Relaxed crystal structures

La3O3(PO4) (C2/m), relaxed in r2SCAN:
{"group": "C2/m", "cell": {"a": 13.199, "b": 13.64, "c": 12.447, "beta": 108.94}, "sites": [["La", "4g", 0, 0.1826, 0], ["La", "8j", 0.0026, 0.1702, 0.3121], ["La", "8j", 0.1529, 0.33, 0.554], ["La", "8j", 0.1762, 0.3454, 0.2263], ["La", "8j", 0.181, 0.3452, 0.8915], ["P", "4i", 0.1655, 0, 0.2598], ["P", "4i", 0.1688, 0, 0.8813], ["P", "4i", 0.4946, 0, 0.6812], ["O", "4h", 0, 0.2178, 0.5], ["O", "4i", 0.0746, 0, 0.3148], ["O", "4i", 0.1828, 0, 0.7621], ["O", "4i", 0.2726, 0, 0.3602], ["O", "4i", 0.2819, 0, 0.9722], ["O", "4i", 0.384, 0, 0.7015], ["O", "4i", 0.4153, 0, 0.203], ["O", "8j", 0.0005, 0.4065, 0.615], ["O", "8j", 0.0007, 0.2805, 0.1631], ["O", "8j", 0.1088, 0.0932, 0.8952], ["O", "8j", 0.1556, 0.0934, 0.1874], ["O", "8j", 0.164, 0.2458, 0.7234], ["O", "8j", 0.1685, 0.27, 0.0554], ["O", "8j", 0.1719, 0.2516, 0.3871]]}

K3La(PO4)2 (P21/m), relaxed in r2SCAN:
{"group": "P2_1/m", "cell": {"a": 7.483, "b": 5.66, "c": 9.66, "beta": 90.86}, "sites": [["K", "2e", 0.0095, 0.25, 0.1898], ["K", "2e", 0.3003, 0.25, 0.9165], ["K", "2e", 0.8614, 0.25, 0.5956], ["La", "2e", 0.5081, 0.25, 0.2931], ["P", "2e", 0.2971, 0.25, 0.5749], ["P", "2e", 0.7394, 0.25, 0.9153], ["O", "2e", 0.2149, 0.25, 0.4268], ["O", "2e", 0.5027, 0.25, 0.5609], ["O", "2e", 0.6827, 0.25, 0.0689], ["O", "2e", 0.9419, 0.25, 0.9013], ["O", "4f", 0.2376, 0.0268, 0.6536], ["O", "4f", 0.3403, 0.5275, 0.1566]]}

RbMgPO4 (Pnma), relaxed in r2SCAN:
{"group": "Pnma", "cell": {"a": 8.652, "b": 5.536, "c": 9.628}, "sites": [["Rb", "4c", 0.0269, 0.25, 0.1825], ["Mg", "4c", 0.33, 0.25, 0.8971], ["P", "4c", 0.2232, 0.25, 0.56], ["O", "4c", 0.0487, 0.25, 0.5812], ["O", "4c", 0.3091, 0.25, 0.6992], ["O", "8d", 0.2262, 0.5247, -0.023]]}

SiP2O7 (P63/m), relaxed in r2SCAN:
{"group": "P6_3/m", "cell": {"a": 4.72, "c": 12.032}, "sites": [["Si", "2b", 0, 0, 0], ["P", "4f", "1/3", "2/3", 0.12], ["O", "2c", "1/3", "2/3", 0.25], ["O", "12i", 0.064, 0.3298, 0.086]]}

BiPO4 (P3121), relaxed in r2SCAN:
{"group": "P3_121", "cell": {"a": 7.004, "c": 6.473}, "sites": [["Bi", "3a", 0.4847, 0, "1/3"], ["P", "3b", 0.4388, 0, "5/6"], ["O", "6c", 0.1231, 0.6237, 0.3268], ["O", "6c", 0.158, 0.3931, 0.0382]]}

Ag3PO4 (P-43n), relaxed in r2SCAN:
{"group": "P-43n", "cell": {"a": 6.019}, "sites": [["Ag", "6c", 0.25, 0.5, 0], ["P", "2a", 0, 0, 0], ["O", "8e", 0.1488, 0.1488, 0.1488]]}

Pb3(PO4)2 (C2/c), relaxed in r2SCAN:
{"group": "C2/c", "cell": {"a": 11.008, "b": 8.802, "c": 8.897, "beta": 113.11}, "sites": [["Pb", "4e", 0, 0.0869, 0.25], ["Pb", "8f", 0.1474, 0.4538, 0.9389], ["P", "8f", 0.2133, 0.2017, 0.6994], ["O", "8f", 0.134, 0.3022, 0.2374], ["O", "8f", 0.1589, 0.0817, 0.5612], ["O", "8f", 0.1579, 0.3609, 0.6429], ["O", "8f", 0.1734, 0.157, 0.8429]]}

Sr3(PO4)2 (C2/c), relaxed in r2SCAN:
{"group": "C2/c", "cell": {"a": 10.647, "b": 8.491, "c": 8.971, "beta": 110.13}, "sites": [["Sr", "4e", 0, 0.063, 0.25], ["Sr", "8f", 0.1536, 0.4541, 0.9354], ["P", "8f", 0.1826, 0.211, 0.6844], ["O", "8f", 0.1674, 0.2763, 0.2908], ["O", "8f", 0.1234, 0.0774, 0.5665], ["O", "8f", 0.1079, 0.3709, 0.6331], ["O", "8f", 0.1659, 0.1698, 0.8454]]}

SmPO4 (P21/c), relaxed in r2SCAN:
{"group": "P2_1/c", "cell": {"a": 6.35, "b": 6.899, "c": 8.049, "beta": 126.07}, "sites": [["Sm", "4e", 0.1846, 0.1559, 0.2824], ["P", "4e", 0.3104, 0.6615, 0.1975], ["O", "4e", 0.1183, 0.6656, 0.6174], ["O", "4e", 0.1878, 0.5034, 0.2501], ["O", "4e", 0.3396, 0.6025, 0.0277], ["O", "4e", 0.4097, 0.2109, 0.1223]]}

NaHgPO4 (Cmcm), relaxed in r2SCAN:
{"group": "Cmcm", "cell": {"a": 5.858, "b": 9.394, "c": 6.464}, "sites": [["Na", "4a", 0, 0, 0], ["Hg", "4c", 0, 0.3059, 0.25], ["P", "4c", 0, 0.6391, 0.25], ["O", "8f", 0, 0.254, 0.5645], ["O", "8g", 0.2151, 0.5468, 0.25]]}
